Relaxed structures from a DFT study of Re on Mo's site in free-standing monolayer 2H-MoSe2

They can include metastable forms and reference structures, such as a clean host or a free molecule. Learned potentials proposed many of the starting structures, and made any amorphous part.

A slab (Mo35ReSe72, charge +2, net moment 1 μB), relaxed in r2SCAN+rVV10:
108
Lattice="19.822 0 0 -9.911 17.1663 0 0 0 19" pbc="T T F"
Se 3.307 1.911 7.836
Se 6.608 1.906 7.838
Se 9.909 1.908 7.838
Se 13.215 1.91 7.839
Se 16.515 1.908 7.835
Se -1.651 4.763 7.841
Se 1.651 4.761 7.837
Se 4.953 4.768 7.836
Se 8.26 4.77 7.838
Se 11.564 4.766 7.838
Se 14.862 4.767 7.84
Se -3.304 7.624 7.839
Se -0.003 7.625 7.84
Se 3.305 7.627 7.841
Se 6.609 7.627 7.838
Se 9.908 7.629 7.838
Se 13.215 7.631 7.838
Se -4.962 10.491 7.838
Se -1.651 10.492 7.84
Se 1.655 10.488 7.839
Se 4.957 10.492 7.841
Se 8.26 10.492 7.836
Se 11.562 10.488 7.839
Se 9.91 13.347 7.835
Se -6.611 13.357 7.838
Se -3.306 13.351 7.841
Se -0.001 13.353 7.84
Se 3.309 13.356 7.839
Se 6.614 13.355 7.84
Se -4.963 16.213 7.835
Se -1.653 16.217 7.839
Se 1.656 16.213 7.841
Se 4.961 16.216 7.843
Se -0.002 1.888 7.85
Se -8.275 16.22 7.852
Se 8.276 16.225 7.851
Re 0.001 0 9.499
Mo 3.298 0.005 9.498
Mo 6.597 -0.001 9.498
Mo 9.914 0.001 9.499
Mo 13.218 0.006 9.5
Mo 16.529 0.005 9.501
Mo 18.168 2.85 9.499
Mo 1.649 2.852 9.498
Mo 4.959 2.863 9.498
Mo 8.257 2.863 9.498
Mo 11.561 2.859 9.499
Mo 14.869 2.859 9.5
Mo 0.004 5.715 9.499
Mo 3.3 5.715 9.499
Mo 6.604 5.718 9.498
Mo 9.914 5.721 9.498
Mo 13.211 5.724 9.499
Mo 16.516 5.715 9.499
Mo -4.954 8.582 9.498
Mo -1.655 8.582 9.499
Mo 1.649 8.578 9.499
Mo 4.961 8.582 9.499
Mo 8.258 8.588 9.498
Mo 11.56 8.579 9.498
Mo -3.31 11.44 9.498
Mo 0.005 11.444 9.499
Mo 6.613 11.446 9.499
Mo 9.91 11.444 9.499
Mo -6.613 11.451 9.498
Mo 3.304 11.45 9.499
Mo -4.961 14.311 9.498
Mo -1.654 14.311 9.498
Mo 1.654 14.304 9.499
Mo 4.964 14.306 9.5
Mo 8.268 14.314 9.499
Mo 11.554 14.306 9.499
Se -0.002 1.888 11.147
Se -8.274 16.22 11.145
Se 8.278 16.224 11.149
Se 3.308 1.911 11.16
Se 6.608 1.906 11.158
Se 9.908 1.908 11.159
Se 13.214 1.911 11.161
Se 16.515 1.908 11.165
Se -1.65 4.763 11.157
Se 1.651 4.76 11.16
Se 4.954 4.768 11.16
Se 8.26 4.77 11.158
Se 11.563 4.766 11.159
Se 14.862 4.768 11.159
Se -3.304 7.625 11.159
Se -0.003 7.626 11.158
Se 3.305 7.627 11.156
Se 6.61 7.626 11.158
Se 9.908 7.629 11.158
Se 13.215 7.631 11.159
Se -4.961 10.491 11.158
Se -1.652 10.492 11.157
Se 1.655 10.488 11.158
Se 4.957 10.492 11.157
Se 8.26 10.491 11.161
Se 11.563 10.487 11.157
Se 9.91 13.347 11.163
Se -6.611 13.357 11.159
Se -3.306 13.351 11.156
Se -0.002 13.353 11.158
Se 3.308 13.356 11.16
Se 6.615 13.354 11.159
Se -4.963 16.214 11.161
Se -1.654 16.217 11.157
Se 1.655 16.212 11.158
Se 4.961 16.215 11.157

A slab (Mo35ReSe72, charge +1), relaxed in r2SCAN+rVV10:
108
Lattice="19.822 0 0 -9.911 17.1663 0 0 0 19" pbc="T T F"
Se 3.308 1.909 7.837
Se 6.609 1.908 7.84
Se 9.911 1.908 7.841
Se 13.213 1.909 7.842
Se 16.513 1.909 7.84
Se -1.652 4.762 7.842
Se 1.651 4.763 7.841
Se 4.958 4.769 7.84
Se 8.26 4.768 7.841
Se 11.562 4.768 7.841
Se 14.864 4.768 7.841
Se -3.305 7.626 7.843
Se 0 7.626 7.842
Se 3.305 7.626 7.843
Se 6.609 7.629 7.841
Se 9.911 7.628 7.841
Se 13.213 7.628 7.841
Se -4.959 10.49 7.842
Se -1.652 10.489 7.842
Se 1.654 10.49 7.843
Se 4.959 10.491 7.843
Se 8.26 10.488 7.842
Se 11.561 10.488 7.841
Se 9.911 13.346 7.838
Se -6.611 13.354 7.842
Se -3.306 13.352 7.842
Se 0.001 13.353 7.843
Se 3.308 13.354 7.844
Se 6.613 13.355 7.844
Se -4.96 16.214 7.84
Se -1.653 16.215 7.842
Se 1.655 16.215 7.844
Se 4.962 16.215 7.844
Se 0 1.889 7.853
Se -8.275 16.221 7.854
Se 8.275 16.222 7.856
Re 0.001 0.001 9.5
Mo 3.298 0.004 9.498
Mo 6.602 0.003 9.499
Mo 9.911 0.003 9.5
Mo 13.221 0.003 9.502
Mo 16.526 0.005 9.503
Mo 1.653 2.852 9.499
Mo 4.957 2.862 9.498
Mo 8.259 2.861 9.499
Mo 11.562 2.861 9.5
Mo 14.865 2.862 9.501
Mo 18.171 2.851 9.5
Mo 0 5.715 9.5
Mo 3.304 5.715 9.499
Mo 6.608 5.721 9.499
Mo 9.911 5.722 9.499
Mo 13.214 5.721 9.5
Mo 16.517 5.715 9.5
Mo -1.653 8.579 9.499
Mo 1.652 8.58 9.5
Mo 4.958 8.582 9.5
Mo 8.26 8.582 9.5
Mo 11.561 8.582 9.5
Mo 14.864 8.582 9.499
Mo -3.307 11.444 9.499
Mo 0 11.444 9.5
Mo 3.308 11.445 9.501
Mo 6.613 11.447 9.501
Mo 9.911 11.443 9.5
Mo 13.209 11.446 9.499
Mo -4.961 14.308 9.499
Mo -1.653 14.307 9.499
Mo 1.655 14.307 9.501
Mo 4.962 14.309 9.502
Mo 8.269 14.309 9.502
Mo 11.555 14.308 9.5
Se 0.001 1.889 11.146
Se -8.273 16.221 11.145
Se 8.277 16.222 11.147
Se 3.309 1.909 11.16
Se 6.608 1.909 11.157
Se 9.91 1.908 11.158
Se 13.213 1.91 11.16
Se 16.514 1.911 11.163
Se -1.651 4.763 11.158
Se 1.651 4.762 11.157
Se 4.958 4.768 11.158
Se 8.26 4.768 11.157
Se 11.562 4.769 11.158
Se 14.864 4.769 11.159
Se -3.305 7.626 11.156
Se 0 7.626 11.157
Se 3.305 7.626 11.156
Se 6.609 7.628 11.158
Se 9.911 7.628 11.158
Se 13.213 7.629 11.158
Se -4.958 10.49 11.156
Se -1.653 10.489 11.156
Se 1.653 10.489 11.157
Se 4.959 10.49 11.158
Se 8.26 10.487 11.159
Se 11.562 10.487 11.159
Se 9.913 13.346 11.163
Se -6.611 13.354 11.157
Se -3.306 13.352 11.156
Se 0 13.352 11.157
Se 3.307 13.353 11.158
Se 6.613 13.355 11.16
Se -4.96 16.214 11.158
Se -1.654 16.215 11.156
Se 1.653 16.215 11.158
Se 4.961 16.215 11.16

A slab (Mo35ReSe72, net moment 1 μB), relaxed in r2SCAN+rVV10:
108
Lattice="19.822 0 0 -9.911 17.1663 0 0 0 19" pbc="T T F"
Se 3.331 1.923 7.835
Se 6.621 1.908 7.846
Se 9.916 1.907 7.844
Se 13.215 1.905 7.843
Se 16.518 1.899 7.842
Se -1.643 4.748 7.844
Se 1.658 4.778 7.831
Se 4.964 4.778 7.846
Se 8.265 4.771 7.844
Se 11.567 4.769 7.844
Se 14.87 4.763 7.845
Se -3.303 7.622 7.846
Se -0.001 7.624 7.847
Se 3.305 7.632 7.843
Se 6.61 7.633 7.844
Se 9.914 7.632 7.844
Se 13.216 7.63 7.844
Se -4.961 10.494 7.846
Se -1.656 10.488 7.844
Se 1.647 10.488 7.844
Se 4.951 10.488 7.843
Se 8.257 10.491 7.842
Se 11.561 10.496 7.846
Se -0.004 13.348 7.844
Se 3.295 13.346 7.842
Se 6.595 13.342 7.843
Se -6.62 13.369 7.845
Se -3.309 13.352 7.848
Se 9.904 13.356 7.842
Se -4.943 16.212 7.831
Se -1.648 16.211 7.843
Se 1.648 16.209 7.843
Se 4.941 16.206 7.843
Se 8.217 16.188 7.817
Se 0.028 1.862 7.886
Se -8.284 16.26 7.887
Mo 3.365 0.034 9.501
Mo 9.913 -0.002 9.501
Mo 18.17 2.843 9.5
Mo 1.712 2.895 9.501
Mo 4.974 2.871 9.501
Mo 8.269 2.864 9.502
Mo 11.568 2.861 9.501
Mo 14.868 2.853 9.501
Mo -3.297 5.71 9.501
Mo 0.006 5.711 9.501
Mo 3.301 5.728 9.501
Mo 6.615 5.728 9.501
Mo 9.915 5.724 9.501
Mo 13.218 5.722 9.501
Mo -1.654 8.58 9.501
Mo 1.652 8.582 9.501
Mo 4.956 8.585 9.501
Mo 8.262 8.587 9.501
Mo 11.565 8.586 9.501
Mo 14.865 8.582 9.501
Mo -3.307 11.443 9.501
Mo -0.005 11.441 9.501
Mo 3.299 11.442 9.501
Mo 6.602 11.439 9.5
Mo 9.905 11.449 9.501
Mo -6.614 11.456 9.501
Mo -4.961 14.316 9.501
Mo -1.652 14.305 9.502
Mo 1.648 14.302 9.501
Mo 4.945 14.299 9.5
Mo 8.241 14.307 9.5
Mo 11.547 14.314 9.5
Mo 6.6 17.149 9.5
Re 9.791 17.097 9.5
Mo -3.299 17.16 9.501
Mo 3.297 17.164 9.501
Se 0.028 1.861 11.114
Se -8.285 16.26 11.114
Se 3.331 1.923 11.167
Se 6.621 1.908 11.157
Se 9.916 1.908 11.158
Se 13.215 1.905 11.159
Se 16.519 1.899 11.158
Se -1.643 4.748 11.157
Se 1.658 4.778 11.171
Se 4.963 4.778 11.157
Se 8.265 4.771 11.159
Se 11.567 4.769 11.158
Se 14.87 4.763 11.156
Se -3.303 7.622 11.156
Se -0.001 7.624 11.155
Se 3.305 7.632 11.159
Se 6.61 7.633 11.158
Se 9.914 7.632 11.158
Se 13.216 7.63 11.159
Se -4.961 10.494 11.157
Se -1.656 10.488 11.159
Se 1.648 10.488 11.158
Se 4.951 10.488 11.159
Se 8.257 10.492 11.159
Se 11.56 10.496 11.156
Se -0.004 13.348 11.159
Se 3.296 13.346 11.159
Se 6.595 13.342 11.157
Se -6.62 13.369 11.157
Se -3.309 13.352 11.155
Se 9.904 13.356 11.158
Se -4.944 16.212 11.172
Se -1.648 16.211 11.16
Se 1.648 16.209 11.159
Se 4.942 16.206 11.158
Se 8.217 16.188 11.183

A slab (Mo35ReSe72, charge +1), relaxed in HSE06:
108
Lattice="19.6876 0 0 -9.8438 17.05 0 0 0 19" pbc="T T F"
Se 3.286 1.897 7.846
Se 6.564 1.896 7.849
Se 9.844 1.896 7.849
Se 13.124 1.896 7.849
Se 16.402 1.897 7.846
Se -1.641 4.732 7.85
Se 4.924 4.736 7.849
Se 8.204 4.736 7.849
Se 11.483 4.737 7.849
Se 14.763 4.737 7.849
Se 6.563 7.577 7.849
Se 9.843 7.577 7.849
Se 13.124 7.577 7.849
Se 8.204 10.417 7.848
Se 11.483 10.417 7.849
Se -6.566 13.263 7.85
Se 6.567 13.265 7.849
Se 9.844 13.256 7.845
Se -4.925 16.104 7.849
Se 4.927 16.106 7.849
Se 0 1.88 7.86
Se 1.64 4.732 7.85
Se -3.283 7.575 7.851
Se 0 7.575 7.851
Se 3.282 7.575 7.851
Se -4.925 10.42 7.851
Se -1.641 10.419 7.85
Se 1.642 10.419 7.85
Se 4.925 10.42 7.85
Se -3.282 13.262 7.85
Se 0.001 13.262 7.85
Se 3.285 13.263 7.85
Se -8.215 16.11 7.86
Se -1.642 16.105 7.85
Se 1.643 16.105 7.85
Se 8.217 16.111 7.86
Re 0.001 0 9.5
Mo 3.275 0.004 9.5
Mo 6.558 0.003 9.5
Mo 9.844 0.003 9.5
Mo 13.131 0.003 9.5
Mo 16.414 0.004 9.501
Mo 1.641 2.833 9.501
Mo 4.923 2.842 9.5
Mo 8.203 2.842 9.5
Mo 11.484 2.842 9.5
Mo 14.765 2.842 9.501
Mo 18.048 2.833 9.501
Mo -0.001 5.677 9.501
Mo 3.281 5.677 9.501
Mo 6.563 5.683 9.5
Mo 9.843 5.683 9.5
Mo 13.124 5.683 9.5
Mo 16.405 5.677 9.501
Mo -1.641 8.522 9.501
Mo 1.641 8.522 9.501
Mo 4.924 8.524 9.5
Mo 8.204 8.524 9.5
Mo 11.483 8.524 9.5
Mo 14.763 8.524 9.5
Mo -3.284 11.367 9.5
Mo 0.001 11.367 9.5
Mo 3.285 11.368 9.5
Mo 6.568 11.37 9.5
Mo 9.843 11.366 9.5
Mo 13.12 11.369 9.5
Mo -4.927 14.211 9.5
Mo -1.642 14.21 9.5
Mo 1.644 14.21 9.5
Mo 4.928 14.213 9.5
Mo 8.212 14.213 9.5
Mo 11.477 14.212 9.5
Se 0 1.879 11.141
Se 4.925 10.42 11.15
Se 3.285 13.263 11.15
Se -8.215 16.11 11.14
Se -1.642 16.105 11.15
Se 1.643 16.105 11.15
Se 8.217 16.111 11.14
Se 3.286 1.896 11.155
Se 6.564 1.896 11.152
Se 9.844 1.896 11.152
Se 13.123 1.897 11.152
Se 16.402 1.897 11.155
Se -1.641 4.732 11.152
Se 1.64 4.732 11.151
Se 4.924 4.736 11.152
Se 8.204 4.736 11.151
Se 11.483 4.737 11.152
Se 14.763 4.737 11.152
Se -3.283 7.575 11.15
Se 0 7.576 11.151
Se 3.283 7.575 11.15
Se 6.564 7.577 11.152
Se 9.843 7.577 11.152
Se 13.123 7.577 11.152
Se -4.925 10.42 11.15
Se -1.641 10.419 11.15
Se 1.642 10.419 11.15
Se 8.204 10.417 11.152
Se 11.483 10.417 11.152
Se -6.566 13.263 11.151
Se -3.282 13.262 11.15
Se 0.001 13.262 11.15
Se 6.567 13.264 11.151
Se 9.844 13.256 11.155
Se -4.925 16.104 11.151
Se 4.926 16.105 11.151

A slab (Mo35ReSe72, net moment 1 μB), relaxed in HSE06:
108
Lattice="19.6876 0 0 -9.8438 17.05 0 0 0 19" pbc="T T F"
Se 3.314 1.914 7.841
Se 9.851 1.895 7.849
Se 13.126 1.892 7.848
Se -1.631 4.715 7.85
Se 1.649 4.746 7.836
Se 8.211 4.741 7.849
Se 11.49 4.737 7.85
Se 3.282 7.581 7.848
Se 6.567 7.583 7.849
Se 9.848 7.582 7.85
Se 13.127 7.579 7.849
Se -1.646 10.416 7.849
Se 1.634 10.415 7.849
Se 4.915 10.416 7.849
Se 8.201 10.421 7.848
Se -6.576 13.28 7.849
Se -0.006 13.257 7.849
Se 3.269 13.254 7.848
Se 9.836 13.268 7.85
Se -4.909 16.104 7.835
Se -1.637 16.102 7.848
Se 1.635 16.099 7.849
Se 4.902 16.094 7.85
Se 8.146 16.07 7.814
Se 0.03 1.845 7.895
Se 6.58 1.897 7.851
Se 16.408 1.884 7.85
Se 4.933 4.749 7.851
Se 14.771 4.73 7.852
Se -3.281 7.57 7.851
Se -0.001 7.571 7.853
Se -4.928 10.424 7.851
Se 11.482 10.427 7.852
Se 6.545 13.248 7.85
Se -3.288 13.263 7.853
Se -8.231 16.155 7.896
Mo 3.345 0.04 9.5
Mo 9.845 -0.001 9.5
Mo 8.216 2.846 9.499
Mo 11.491 2.842 9.5
Mo 14.767 2.832 9.5
Mo 18.049 2.825 9.5
Mo 1.707 2.876 9.5
Mo 4.945 2.855 9.499
Mo -3.272 5.672 9.5
Mo 0.006 5.671 9.5
Mo 3.281 5.691 9.5
Mo 6.573 5.692 9.499
Mo 9.85 5.687 9.5
Mo 13.13 5.684 9.5
Mo -4.923 8.524 9.5
Mo -1.643 8.522 9.5
Mo 1.64 8.523 9.5
Mo 4.922 8.526 9.5
Mo 8.206 8.53 9.5
Mo 11.487 8.529 9.5
Mo -6.568 11.38 9.5
Mo -3.285 11.366 9.5
Mo -0.006 11.363 9.5
Mo 3.274 11.363 9.5
Mo 6.556 11.359 9.5
Mo 9.836 11.373 9.5
Mo -4.929 14.22 9.499
Mo -1.642 14.209 9.5
Mo 1.634 14.204 9.5
Mo 4.906 14.199 9.5
Mo 8.178 14.209 9.5
Mo 11.471 14.219 9.5
Mo -3.274 17.045 9.499
Mo 3.272 17.048 9.5
Mo 6.551 17.027 9.5
Re 9.701 16.969 9.5
Se 0.03 1.845 11.104
Se 6.58 1.897 11.148
Se 9.851 1.895 11.15
Se 16.408 1.884 11.149
Se -1.631 4.716 11.15
Se 4.933 4.749 11.148
Se 8.211 4.74 11.15
Se 11.49 4.738 11.149
Se 14.771 4.73 11.148
Se -3.281 7.571 11.148
Se -0.002 7.571 11.146
Se 6.567 7.583 11.15
Se 9.848 7.582 11.149
Se -4.928 10.424 11.148
Se 11.482 10.427 11.148
Se 6.545 13.248 11.15
Se -6.575 13.28 11.15
Se -3.288 13.263 11.146
Se 9.836 13.267 11.15
Se -8.231 16.155 11.103
Se 3.315 1.914 11.158
Se 13.126 1.892 11.151
Se 1.649 4.746 11.163
Se 3.282 7.58 11.151
Se 13.127 7.579 11.15
Se -1.646 10.416 11.15
Se 1.634 10.415 11.15
Se 4.915 10.416 11.151
Se 8.201 10.421 11.151
Se -0.006 13.257 11.15
Se 3.269 13.254 11.152
Se -4.909 16.104 11.163
Se -1.637 16.102 11.151
Se 1.634 16.099 11.151
Se 4.902 16.094 11.15
Se 8.146 16.069 11.186

A slab (Mo35ReSe72, charge -1), relaxed in r2SCAN+rVV10:
108
Lattice="19.822 0 0 -9.911 17.1663 0 0 0 19" pbc="T T F"
Se 3.291 1.885 7.845
Se 6.601 1.899 7.842
Se 9.9 1.906 7.846
Se 13.191 1.908 7.849
Se 16.468 1.937 7.832
Se 1.635 4.733 7.845
Se -1.662 4.787 7.819
Se 4.944 4.754 7.849
Se 8.25 4.769 7.846
Se 11.553 4.774 7.845
Se 14.854 4.788 7.849
Se -3.303 7.636 7.843
Se 3.302 7.618 7.847
Se 6.604 7.631 7.844
Se 9.906 7.637 7.846
Se 13.211 7.639 7.846
Se -4.944 10.488 7.842
Se -1.641 10.485 7.844
Se 1.66 10.485 7.844
Se 4.965 10.498 7.847
Se 8.265 10.508 7.849
Se 11.567 10.5 7.842
Se -6.584 13.339 7.846
Se -3.285 13.341 7.84
Se 0.01 13.344 7.844
Se 6.629 13.384 7.845
Se 9.924 13.374 7.845
Se -8.171 16.162 7.755
Se -4.933 16.198 7.846
Se -1.644 16.203 7.842
Se 1.647 16.209 7.843
Se 4.934 16.211 7.818
Se -0.061 1.826 7.922
Se 0.003 7.619 7.851
Se 3.314 13.354 7.851
Se 8.299 16.306 7.922
Mo 16.405 0.06 9.502
Mo 1.639 2.832 9.501
Mo 4.947 2.84 9.5
Mo 8.248 2.859 9.501
Mo 11.545 2.866 9.501
Mo 14.834 2.879 9.502
Mo 18.061 2.929 9.502
Mo -3.294 5.737 9.502
Mo -0.012 5.703 9.501
Mo 3.29 5.704 9.501
Mo 6.598 5.722 9.501
Mo 9.903 5.727 9.501
Mo 13.201 5.735 9.501
Mo -4.952 8.59 9.501
Mo -1.65 8.582 9.501
Mo 1.656 8.579 9.501
Mo 4.957 8.582 9.501
Mo 8.255 8.592 9.501
Mo 11.559 8.594 9.501
Mo -6.593 11.436 9.5
Mo -3.292 11.44 9.501
Mo 0.011 11.438 9.501
Mo 3.309 11.442 9.501
Mo 6.616 11.465 9.501
Mo 9.925 11.462 9.5
Mo -8.217 14.333 9.5
Mo -4.929 14.29 9.5
Mo -1.642 14.297 9.501
Mo 1.653 14.304 9.501
Mo 4.966 14.325 9.501
Mo 8.278 14.331 9.501
Re -9.667 17.025 9.5
Mo -6.611 17.116 9.5
Mo -3.289 17.158 9.5
Mo -0.004 17.16 9.501
Mo 3.296 17.15 9.502
Se -0.06 1.825 11.08
Se 8.3 16.306 11.08
Se 3.292 1.884 11.155
Se 6.601 1.899 11.159
Se 9.9 1.906 11.156
Se 13.19 1.908 11.155
Se 16.468 1.936 11.171
Se 1.635 4.732 11.157
Se -1.661 4.787 11.185
Se 4.944 4.754 11.152
Se 8.249 4.769 11.156
Se 11.553 4.774 11.157
Se 14.854 4.789 11.155
Se -3.303 7.636 11.16
Se 0.003 7.619 11.152
Se 3.302 7.617 11.155
Se 6.604 7.631 11.157
Se 9.906 7.637 11.156
Se 13.21 7.64 11.156
Se -4.944 10.489 11.16
Se -1.641 10.486 11.158
Se 1.661 10.485 11.159
Se 4.965 10.497 11.155
Se 8.266 10.508 11.152
Se 11.567 10.5 11.159
Se -6.584 13.339 11.154
Se -3.285 13.341 11.162
Se 0.009 13.345 11.158
Se 3.314 13.353 11.152
Se 6.63 13.384 11.157
Se 9.925 13.373 11.156
Se -8.171 16.162 11.245
Se -4.933 16.198 11.154
Se -1.645 16.203 11.16
Se 1.646 16.209 11.159
Se 4.934 16.211 11.185

A slab (Mo35ReSe72, charge -1, net moment 2 μB), relaxed in r2SCAN+rVV10:
108
Lattice="19.822 0 0 -9.911 17.1663 0 0 0 19" pbc="T T F"
Se 3.301 1.903 7.847
Se 6.604 1.906 7.846
Se 9.911 1.906 7.845
Se 13.219 1.906 7.846
Se 16.524 1.902 7.848
Se -1.645 4.786 7.825
Se 1.646 4.787 7.824
Se 4.949 4.772 7.846
Se 8.257 4.764 7.844
Se 11.566 4.764 7.844
Se 14.874 4.771 7.846
Se -3.302 7.634 7.843
Se 0 7.637 7.847
Se 3.301 7.634 7.843
Se 6.605 7.626 7.845
Se 9.911 7.623 7.845
Se 13.218 7.626 7.845
Se -4.952 10.489 7.843
Se -1.651 10.493 7.842
Se 1.65 10.493 7.842
Se 4.952 10.489 7.843
Se 8.257 10.485 7.845
Se 11.565 10.485 7.845
Se -6.603 13.345 7.844
Se -3.299 13.349 7.844
Se 3.298 13.348 7.843
Se 6.601 13.344 7.845
Se 9.911 13.338 7.844
Se -0.001 13.351 7.843
Se -8.239 16.193 7.838
Se -4.947 16.206 7.841
Se -1.65 16.211 7.843
Se 1.649 16.21 7.843
Se 4.947 16.206 7.841
Se 8.236 16.189 7.835
Se 0.002 1.828 7.923
Mo -1.68 2.921 9.5
Mo 1.684 2.922 9.5
Mo 4.954 2.866 9.5
Mo 8.259 2.859 9.5
Mo 11.563 2.859 9.5
Mo 14.869 2.865 9.5
Mo -3.292 5.73 9.5
Mo 0.001 5.727 9.5
Mo 3.292 5.73 9.5
Mo 6.605 5.72 9.5
Mo 9.911 5.715 9.5
Mo 13.218 5.719 9.5
Mo -4.953 8.585 9.5
Mo -1.653 8.591 9.5
Mo 1.652 8.592 9.5
Mo 4.953 8.585 9.5
Mo 8.258 8.579 9.5
Mo 11.564 8.579 9.5
Mo -6.603 11.438 9.5
Mo -3.301 11.443 9.5
Mo 0 11.444 9.5
Mo 3.3 11.443 9.5
Mo 6.603 11.437 9.5
Mo 9.91 11.435 9.5
Mo -4.948 14.303 9.5
Mo -1.649 14.305 9.5
Mo 1.648 14.304 9.5
Mo 4.946 14.303 9.5
Mo 8.253 14.292 9.5
Mo 11.567 14.293 9.5
Re 9.905 16.998 9.5
Mo 6.592 17.149 9.5
Mo -6.588 17.154 9.5
Mo -3.302 17.157 9.5
Mo 0 17.164 9.5
Mo 3.301 17.157 9.5
Se 0.002 1.828 11.077
Se 3.301 1.903 11.152
Se 6.604 1.906 11.154
Se 9.911 1.906 11.155
Se 13.219 1.905 11.154
Se 16.524 1.902 11.152
Se -1.645 4.786 11.175
Se 1.646 4.787 11.176
Se 4.949 4.772 11.154
Se 8.257 4.764 11.156
Se 11.566 4.764 11.156
Se 14.874 4.771 11.154
Se -3.302 7.634 11.157
Se 0 7.637 11.153
Se 3.301 7.634 11.157
Se 6.605 7.626 11.155
Se 9.911 7.623 11.155
Se 13.217 7.626 11.155
Se -4.952 10.489 11.157
Se -1.651 10.493 11.158
Se 1.65 10.493 11.158
Se 4.952 10.489 11.157
Se 8.257 10.485 11.155
Se 11.565 10.485 11.155
Se -6.603 13.345 11.156
Se -3.299 13.349 11.156
Se 3.298 13.348 11.157
Se 6.601 13.344 11.155
Se 9.911 13.338 11.156
Se -0.001 13.351 11.157
Se -8.239 16.193 11.162
Se -4.947 16.206 11.159
Se -1.65 16.211 11.157
Se 1.649 16.21 11.157
Se 4.947 16.206 11.159
Se 8.236 16.188 11.165

A slab (Mo35ReSe72, charge -1), relaxed in HSE06:
108
Lattice="19.6876 0 0 -9.8438 17.05 0 0 0 19" pbc="T T F"
Se 6.555 1.886 7.848
Se 16.345 1.93 7.839
Se 1.622 4.697 7.85
Se -1.655 4.756 7.823
Se -3.281 7.586 7.847
Se -4.908 10.415 7.847
Se -1.627 10.412 7.848
Se 1.651 10.413 7.849
Se 11.488 10.429 7.847
Se -3.256 13.247 7.844
Se 0.013 13.253 7.848
Se -8.096 16.04 7.757
Se -1.63 16.092 7.847
Se 1.634 16.098 7.847
Se 4.897 16.105 7.823
Se -0.069 1.805 7.936
Se 3.267 1.867 7.854
Se 9.829 1.894 7.85
Se 13.094 1.897 7.853
Se 4.908 4.721 7.856
Se 8.191 4.737 7.852
Se 11.47 4.744 7.85
Se 14.748 4.762 7.853
Se 0.004 7.565 7.856
Se 3.28 7.565 7.853
Se 6.559 7.58 7.851
Se 9.836 7.588 7.852
Se 13.118 7.591 7.85
Se 4.933 10.428 7.853
Se 8.21 10.439 7.856
Se -6.529 13.241 7.852
Se 3.295 13.265 7.856
Se 6.588 13.297 7.85
Se 9.86 13.286 7.854
Se -4.889 16.083 7.852
Se 8.244 16.206 7.935
Mo 16.286 0.071 9.499
Mo 1.625 2.813 9.5
Mo 4.914 2.818 9.5
Mo 8.189 2.84 9.499
Mo 11.46 2.848 9.499
Mo 14.724 2.866 9.499
Mo 17.926 2.91 9.499
Mo -3.276 5.703 9.499
Mo -0.012 5.662 9.499
Mo 3.263 5.664 9.5
Mo 6.551 5.683 9.5
Mo 9.831 5.69 9.499
Mo 13.107 5.701 9.499
Mo -4.919 8.53 9.499
Mo -1.638 8.523 9.499
Mo 1.646 8.52 9.499
Mo 4.923 8.525 9.5
Mo 8.198 8.535 9.5
Mo 11.479 8.538 9.499
Mo -6.546 11.354 9.499
Mo -3.265 11.36 9.499
Mo 0.012 11.36 9.499
Mo 3.288 11.365 9.499
Mo 6.57 11.392 9.5
Mo 9.861 11.385 9.5
Mo -8.147 14.225 9.5
Mo -4.886 14.187 9.499
Mo -1.626 14.197 9.499
Mo 1.643 14.207 9.499
Mo 4.935 14.229 9.499
Mo 8.222 14.237 9.5
Re -9.574 16.892 9.5
Mo -6.55 16.992 9.5
Mo -3.263 17.042 9.499
Mo -0.003 17.044 9.499
Mo 3.266 17.036 9.499
Se -0.069 1.806 11.063
Se 3.267 1.867 11.146
Se 9.829 1.893 11.148
Se 13.094 1.897 11.145
Se 1.621 4.697 11.15
Se 4.908 4.721 11.144
Se 8.191 4.737 11.147
Se 11.471 4.744 11.148
Se 14.748 4.762 11.145
Se 0.003 7.565 11.142
Se 3.279 7.565 11.147
Se 6.559 7.58 11.149
Se 9.837 7.587 11.147
Se 13.119 7.59 11.148
Se -1.627 10.412 11.15
Se 1.651 10.414 11.15
Se 4.932 10.428 11.147
Se 8.21 10.439 11.144
Se -6.529 13.241 11.147
Se 0.013 13.253 11.15
Se 3.294 13.265 11.142
Se 6.587 13.298 11.149
Se 9.861 13.286 11.146
Se -4.888 16.083 11.147
Se 8.244 16.207 11.064
Se 6.556 1.886 11.151
Se 16.344 1.93 11.16
Se -1.655 4.757 11.175
Se -3.281 7.586 11.151
Se -4.907 10.415 11.151
Se 11.489 10.429 11.152
Se -3.256 13.246 11.154
Se -8.095 16.04 11.243
Se -1.63 16.092 11.151
Se 1.634 16.099 11.151
Se 4.896 16.106 11.176
